Relaxed surfaces of LaZn11 (I41/amd)

Miller indices refer to the conventional cell with roughly a = 10.5 Å, c = 6.8 Å. A slab's termination, or an adsorbate's site, needn't be the most stable one. Unless it was free, the lattice is the bulk crystal's, which may come from another functional.

A (210) slab (6 La and 66 Zn atoms), relaxed in RPBE with the first 30 atoms held:
72
Lattice="6.9885 0 0 0 24.1983 0 0 0 22.8995" pbc="T T F"
Zn 0.502 11.855 10.048
Zn 2.992 23.955 10.048
Zn 0 7.26 10.24
Zn 3.494 19.359 10.24
Zn 6.486 2.664 10.432
Zn 3.997 14.763 10.432
Zn 2.25 6.241 11.206
Zn 1.245 18.34 11.206
Zn 5.744 0.162 11.265
Zn 3.997 2.236 11.288
Zn 4.739 12.261 11.265
Zn 6.486 14.335 11.288
Zn 1.747 3.63 11.45
La 2.621 9.679 11.45
Zn 6.115 9.679 11.45
Zn 1.747 15.729 11.45
La 0.874 21.779 11.45
Zn 4.368 21.779 11.45
Zn 6.486 5.024 11.612
Zn 4.739 7.098 11.634
Zn 3.997 17.123 11.612
Zn 5.744 19.197 11.634
Zn 1.245 1.018 11.694
Zn 2.25 13.117 11.694
Zn 3.997 4.596 12.468
Zn 6.486 16.695 12.468
Zn 3.494 0 12.66
Zn 0 12.099 12.66
Zn 0.502 7.503 12.851
Zn 2.992 19.603 12.851
Zn 6.917 2.893 7.898
Zn 2.826 10.054 8.312
Zn 0.649 22.071 8.29
Zn 4.747 1.463 8.657
Zn 2.296 7.389 8.77
Zn 5.737 13.555 8.793
Zn 1.202 19.479 8.789
Zn 0.327 9.43 8.893
Zn 5.204 10.943 8.919
Zn 3.174 21.524 8.871
Zn 5.298 23.034 8.944
Zn 0.448 0.392 8.969
Zn 2.272 2.326 9.013
Zn 1.037 4.967 8.953
Zn 3.116 12.577 8.979
Zn 1.269 14.463 9.045
Zn 5.629 20.362 9.042
Zn 4.828 8.305 9.088
Zn 2.391 16.95 9.115
La 4.386 4.868 9.16
La 6.107 16.976 9.196
La 6.107 2.382 13.704
La 4.386 14.49 13.739
Zn 2.391 2.409 13.785
Zn 4.828 11.054 13.812
Zn 1.269 4.896 13.855
Zn 3.116 6.782 13.92
Zn 1.037 14.392 13.947
Zn 2.272 17.033 13.887
Zn 0.448 18.967 13.931
Zn 5.629 23.195 13.858
Zn 5.204 8.416 13.981
Zn 0.327 9.929 14.007
Zn 5.298 20.523 13.956
Zn 3.174 22.033 14.029
Zn 5.737 5.804 14.106
Zn 2.296 11.97 14.129
Zn 1.202 24.078 14.11
Zn 4.747 17.896 14.243
Zn 2.826 9.304 14.587
Zn 0.649 21.486 14.61
Zn 6.917 16.466 15.001

A (210) slab with O added as an adsorbate (6 La, 1 O and 66 Zn atoms), relaxed in RPBE with the first 45 atoms held:
73
Lattice="6.9885 0 0 0 24.1983 0 0 0 22.8995" pbc="T T F"
Zn 6.917 2.893 6.648
Zn 0.649 22.071 7.04
Zn 2.826 10.054 7.062
Zn 4.747 1.463 7.407
Zn 2.296 7.389 7.52
Zn 5.737 13.555 7.543
Zn 1.202 19.479 7.539
Zn 0.327 9.43 7.643
Zn 3.174 21.524 7.621
Zn 0.448 0.392 7.719
Zn 1.037 4.967 7.703
Zn 5.204 10.943 7.669
Zn 3.116 12.577 7.729
Zn 5.298 23.034 7.694
Zn 2.272 2.326 7.763
Zn 4.828 8.305 7.838
Zn 1.269 14.463 7.795
Zn 5.629 20.362 7.792
La 4.386 4.868 7.91
Zn 2.391 16.95 7.865
La 6.107 16.976 7.946
Zn 0.502 11.855 8.798
Zn 2.992 23.955 8.798
Zn 0 7.26 8.99
Zn 3.494 19.359 8.99
Zn 6.486 2.664 9.182
Zn 3.997 14.763 9.182
Zn 5.744 0.162 10.015
Zn 3.997 2.236 10.038
Zn 2.25 6.241 9.956
Zn 4.739 12.261 10.015
Zn 6.486 14.335 10.038
Zn 1.245 18.34 9.956
Zn 1.747 3.63 10.2
La 2.621 9.679 10.2
Zn 6.115 9.679 10.2
Zn 1.747 15.729 10.2
La 0.874 21.779 10.2
Zn 4.368 21.779 10.2
Zn 1.245 1.018 10.444
Zn 6.486 5.024 10.362
Zn 4.739 7.098 10.384
Zn 2.25 13.117 10.444
Zn 3.997 17.123 10.362
Zn 5.744 19.197 10.384
Zn 6.501 16.727 11.069
Zn 3.909 4.542 11.476
Zn 0.032 12.192 11.503
Zn 3.614 0.242 11.694
Zn 2.942 19.611 11.862
Zn 0.73 7.485 12.021
La 6.137 2.393 12.457
Zn 4.873 11.002 12.503
Zn 2.391 2.461 12.593
Zn 1.296 4.899 12.619
Zn 2.375 16.956 12.633
Zn 5.328 20.633 12.639
Zn 3.225 6.775 12.745
Zn 5.286 8.41 12.707
Zn 0.459 19.039 12.653
Zn 3.203 22.133 12.729
Zn 5.703 23.247 12.659
Zn 5.788 5.809 12.838
Zn 0.367 9.991 12.754
Zn 2.392 11.945 12.842
La 4.721 14.471 12.816
Zn 4.81 18.03 12.851
Zn 1.246 24.108 12.881
Zn 1.369 14.34 13.214
Zn 2.874 9.285 13.309
Zn 0.712 21.535 13.369
Zn 0.025 16.74 13.687
O 6.488 14.849 14.004

A (210) slab with O added as an adsorbate (6 La, 1 O and 66 Zn atoms), relaxed in RPBE with the first 45 atoms held:
73
Lattice="6.9885 0 0 0 24.1983 0 0 0 22.8995" pbc="T T F"
Zn 6.917 2.893 6.648
Zn 0.649 22.071 7.04
Zn 2.826 10.054 7.062
Zn 4.747 1.463 7.407
Zn 2.296 7.389 7.52
Zn 5.737 13.555 7.543
Zn 1.202 19.479 7.539
Zn 0.327 9.43 7.643
Zn 3.174 21.524 7.621
Zn 0.448 0.392 7.719
Zn 1.037 4.967 7.703
Zn 5.204 10.943 7.669
Zn 3.116 12.577 7.729
Zn 5.298 23.034 7.694
Zn 2.272 2.326 7.763
Zn 4.828 8.305 7.838
Zn 1.269 14.463 7.795
Zn 5.629 20.362 7.792
La 4.386 4.868 7.91
Zn 2.391 16.95 7.865
La 6.107 16.976 7.946
Zn 0.502 11.855 8.798
Zn 2.992 23.955 8.798
Zn 0 7.26 8.99
Zn 3.494 19.359 8.99
Zn 6.486 2.664 9.182
Zn 3.997 14.763 9.182
Zn 5.744 0.162 10.015
Zn 3.997 2.236 10.038
Zn 2.25 6.241 9.956
Zn 4.739 12.261 10.015
Zn 6.486 14.335 10.038
Zn 1.245 18.34 9.956
Zn 1.747 3.63 10.2
La 2.621 9.679 10.2
Zn 6.115 9.679 10.2
Zn 1.747 15.729 10.2
La 0.874 21.779 10.2
Zn 4.368 21.779 10.2
Zn 1.245 1.018 10.444
Zn 6.486 5.024 10.362
Zn 4.739 7.098 10.384
Zn 2.25 13.117 10.444
Zn 3.997 17.123 10.362
Zn 5.744 19.197 10.384
Zn 6.49 16.706 11.113
Zn 3.959 4.564 11.438
Zn 3.56 0.144 11.572
Zn 6.909 12.298 11.667
Zn 0.728 7.494 12.011
Zn 2.883 19.547 11.953
Zn 2.53 2.491 12.483
La 4.392 14.467 12.49
Zn 1.3 4.886 12.596
Zn 4.806 11.05 12.589
La 6.159 2.212 12.693
Zn 5.25 8.449 12.677
Zn 0.334 10.001 12.707
Zn 2.245 16.959 12.672
Zn 0.357 18.805 12.718
Zn 3.208 22.035 12.719
Zn 5.621 23.063 12.703
Zn 5.798 5.85 12.83
Zn 3.228 6.76 12.752
Zn 1.102 14.414 12.779
Zn 5.299 20.456 12.779
Zn 1.319 23.922 12.803
Zn 2.307 11.954 12.862
Zn 4.716 17.833 13.007
Zn 2.82 9.268 13.315
Zn 0.764 21.251 13.26
O 6.623 0.38 13.705
Zn 6.821 16.389 13.729

A (210) slab with O added as an adsorbate (6 La, 1 O and 66 Zn atoms), relaxed in RPBE with the first 45 atoms held:
73
Lattice="6.9885 0 0 0 24.1983 0 0 0 22.8995" pbc="T T F"
Zn 6.917 2.893 6.648
Zn 0.649 22.071 7.04
Zn 2.826 10.054 7.062
Zn 4.747 1.463 7.407
Zn 2.296 7.389 7.52
Zn 5.737 13.555 7.543
Zn 1.202 19.479 7.539
Zn 0.327 9.43 7.643
Zn 3.174 21.524 7.621
Zn 0.448 0.392 7.719
Zn 1.037 4.967 7.703
Zn 5.204 10.943 7.669
Zn 3.116 12.577 7.729
Zn 5.298 23.034 7.694
Zn 2.272 2.326 7.763
Zn 4.828 8.305 7.838
Zn 1.269 14.463 7.795
Zn 5.629 20.362 7.792
La 4.386 4.868 7.91
Zn 2.391 16.95 7.865
La 6.107 16.976 7.946
Zn 0.502 11.855 8.798
Zn 2.992 23.955 8.798
Zn 0 7.26 8.99
Zn 3.494 19.359 8.99
Zn 6.486 2.664 9.182
Zn 3.997 14.763 9.182
Zn 5.744 0.162 10.015
Zn 3.997 2.236 10.038
Zn 2.25 6.241 9.956
Zn 4.739 12.261 10.015
Zn 6.486 14.335 10.038
Zn 1.245 18.34 9.956
Zn 1.747 3.63 10.2
La 2.621 9.679 10.2
Zn 6.115 9.679 10.2
Zn 1.747 15.729 10.2
La 0.874 21.779 10.2
Zn 4.368 21.779 10.2
Zn 1.245 1.018 10.444
Zn 6.486 5.024 10.362
Zn 4.739 7.098 10.384
Zn 2.25 13.117 10.444
Zn 3.997 17.123 10.362
Zn 5.744 19.197 10.384
Zn 6.493 16.714 11.11
Zn 3.918 4.621 11.301
Zn 3.49 0.059 11.48
Zn 6.896 12.318 11.685
Zn 2.9 19.574 11.895
Zn 0.752 7.482 12.064
La 4.389 14.494 12.49
Zn 5.639 23.082 12.5
Zn 1.269 4.828 12.597
Zn 4.788 11.065 12.597
Zn 5.24 8.461 12.667
Zn 0.326 10.012 12.696
Zn 1.088 14.451 12.747
Zn 2.242 17.006 12.652
Zn 0.378 18.913 12.701
Zn 5.27 20.482 12.736
Zn 5.776 5.886 12.789
Zn 3.227 6.706 12.79
Zn 3.181 22.063 12.767
Zn 1.151 24.051 12.81
La 5.781 2.343 12.894
Zn 2.3 11.962 12.853
Zn 4.73 17.868 12.982
Zn 2.256 2.375 13.171
Zn 2.796 9.231 13.304
Zn 0.67 21.42 13.315
Zn 6.843 16.456 13.716
O 4.047 2.37 13.927

A (210) slab (6 La and 66 Zn atoms), relaxed in RPBE with the first 45 atoms held:
72
Lattice="6.9885 0 0 0 24.1983 0 0 0 22.8995" pbc="T T F"
Zn 6.917 2.893 6.648
Zn 0.649 22.071 7.04
Zn 2.826 10.054 7.062
Zn 4.747 1.463 7.407
Zn 2.296 7.389 7.52
Zn 5.737 13.555 7.543
Zn 1.202 19.479 7.539
Zn 0.327 9.43 7.643
Zn 3.174 21.524 7.621
Zn 0.448 0.392 7.719
Zn 1.037 4.967 7.703
Zn 5.204 10.943 7.669
Zn 3.116 12.577 7.729
Zn 5.298 23.034 7.694
Zn 2.272 2.326 7.763
Zn 4.828 8.305 7.838
Zn 1.269 14.463 7.795
Zn 5.629 20.362 7.792
La 4.386 4.868 7.91
Zn 2.391 16.95 7.865
La 6.107 16.976 7.946
Zn 0.502 11.855 8.798
Zn 2.992 23.955 8.798
Zn 0 7.26 8.99
Zn 3.494 19.359 8.99
Zn 6.486 2.664 9.182
Zn 3.997 14.763 9.182
Zn 5.744 0.162 10.015
Zn 3.997 2.236 10.038
Zn 2.25 6.241 9.956
Zn 4.739 12.261 10.015
Zn 6.486 14.335 10.038
Zn 1.245 18.34 9.956
Zn 1.747 3.63 10.2
La 2.621 9.679 10.2
Zn 6.115 9.679 10.2
Zn 1.747 15.729 10.2
La 0.874 21.779 10.2
Zn 4.368 21.779 10.2
Zn 1.245 1.018 10.444
Zn 6.486 5.024 10.362
Zn 4.739 7.098 10.384
Zn 2.25 13.117 10.444
Zn 3.997 17.123 10.362
Zn 5.744 19.197 10.384
Zn 6.498 16.718 11.109
Zn 3.905 4.537 11.489
Zn 3.611 0.229 11.7
Zn 6.913 12.317 11.678
Zn 2.921 19.597 11.898
Zn 0.723 7.493 12.029
La 6.133 2.386 12.46
La 4.41 14.502 12.5
Zn 2.385 2.451 12.596
Zn 1.29 4.901 12.609
Zn 4.818 11.058 12.585
Zn 2.265 17.021 12.641
Zn 5.704 23.193 12.632
Zn 5.256 8.445 12.674
Zn 0.342 10.012 12.7
Zn 0.4 18.939 12.699
Zn 5.32 20.557 12.667
Zn 3.215 22.108 12.721
Zn 5.778 5.832 12.828
Zn 3.219 6.772 12.754
Zn 1.099 14.445 12.779
Zn 2.321 11.976 12.853
Zn 1.232 24.079 12.859
Zn 4.763 17.92 12.962
Zn 2.83 9.283 13.307
Zn 0.726 21.448 13.334
Zn 6.857 16.468 13.702

A (210) slab with CO added as an adsorbate (1 C, 6 La, 1 O and 66 Zn atoms), relaxed in RPBE with the first 45 atoms held:
74
Lattice="6.9885 0 0 0 24.1983 0 0 0 22.8995" pbc="T T F"
Zn 6.917 2.893 6.648
Zn 0.649 22.071 7.04
Zn 2.826 10.054 7.062
Zn 4.747 1.463 7.407
Zn 2.296 7.389 7.52
Zn 5.737 13.555 7.543
Zn 1.202 19.479 7.539
Zn 0.327 9.43 7.643
Zn 3.174 21.524 7.621
Zn 0.448 0.392 7.719
Zn 1.037 4.967 7.703
Zn 5.204 10.943 7.669
Zn 3.116 12.577 7.729
Zn 5.298 23.034 7.694
Zn 2.272 2.326 7.763
Zn 4.828 8.305 7.838
Zn 1.269 14.463 7.795
Zn 5.629 20.362 7.792
La 4.386 4.868 7.91
Zn 2.391 16.95 7.865
La 6.107 16.976 7.946
Zn 0.502 11.855 8.798
Zn 2.992 23.955 8.798
Zn 0 7.26 8.99
Zn 3.494 19.359 8.99
Zn 6.486 2.664 9.182
Zn 3.997 14.763 9.182
Zn 5.744 0.162 10.015
Zn 3.997 2.236 10.038
Zn 2.25 6.241 9.956
Zn 4.739 12.261 10.015
Zn 6.486 14.335 10.038
Zn 1.245 18.34 9.956
Zn 1.747 3.63 10.2
La 2.621 9.679 10.2
Zn 6.115 9.679 10.2
Zn 1.747 15.729 10.2
La 0.874 21.779 10.2
Zn 4.368 21.779 10.2
Zn 1.245 1.018 10.444
Zn 6.486 5.024 10.362
Zn 4.739 7.098 10.384
Zn 2.25 13.117 10.444
Zn 3.997 17.123 10.362
Zn 5.744 19.197 10.384
Zn 6.494 16.712 11.11
Zn 3.933 4.552 11.456
Zn 3.608 0.221 11.697
Zn 6.908 12.306 11.666
Zn 2.907 19.585 11.901
Zn 0.72 7.501 12.009
Zn 2.42 2.473 12.541
La 4.395 14.496 12.489
La 6.195 2.375 12.57
Zn 1.29 4.911 12.616
Zn 4.803 11.062 12.595
Zn 2.253 17.013 12.648
Zn 5.689 23.158 12.606
Zn 5.244 8.455 12.669
Zn 0.33 10.01 12.713
Zn 0.383 18.915 12.702
Zn 5.3 20.532 12.676
Zn 3.205 22.098 12.719
Zn 5.784 5.85 12.837
Zn 3.223 6.767 12.755
Zn 1.087 14.448 12.759
Zn 1.208 24.039 12.83
Zn 2.305 11.974 12.863
Zn 4.744 17.898 12.974
Zn 2.816 9.278 13.314
Zn 0.715 21.411 13.322
Zn 6.846 16.457 13.711
C 0.511 2.174 14.824
O 0.986 2.115 15.881
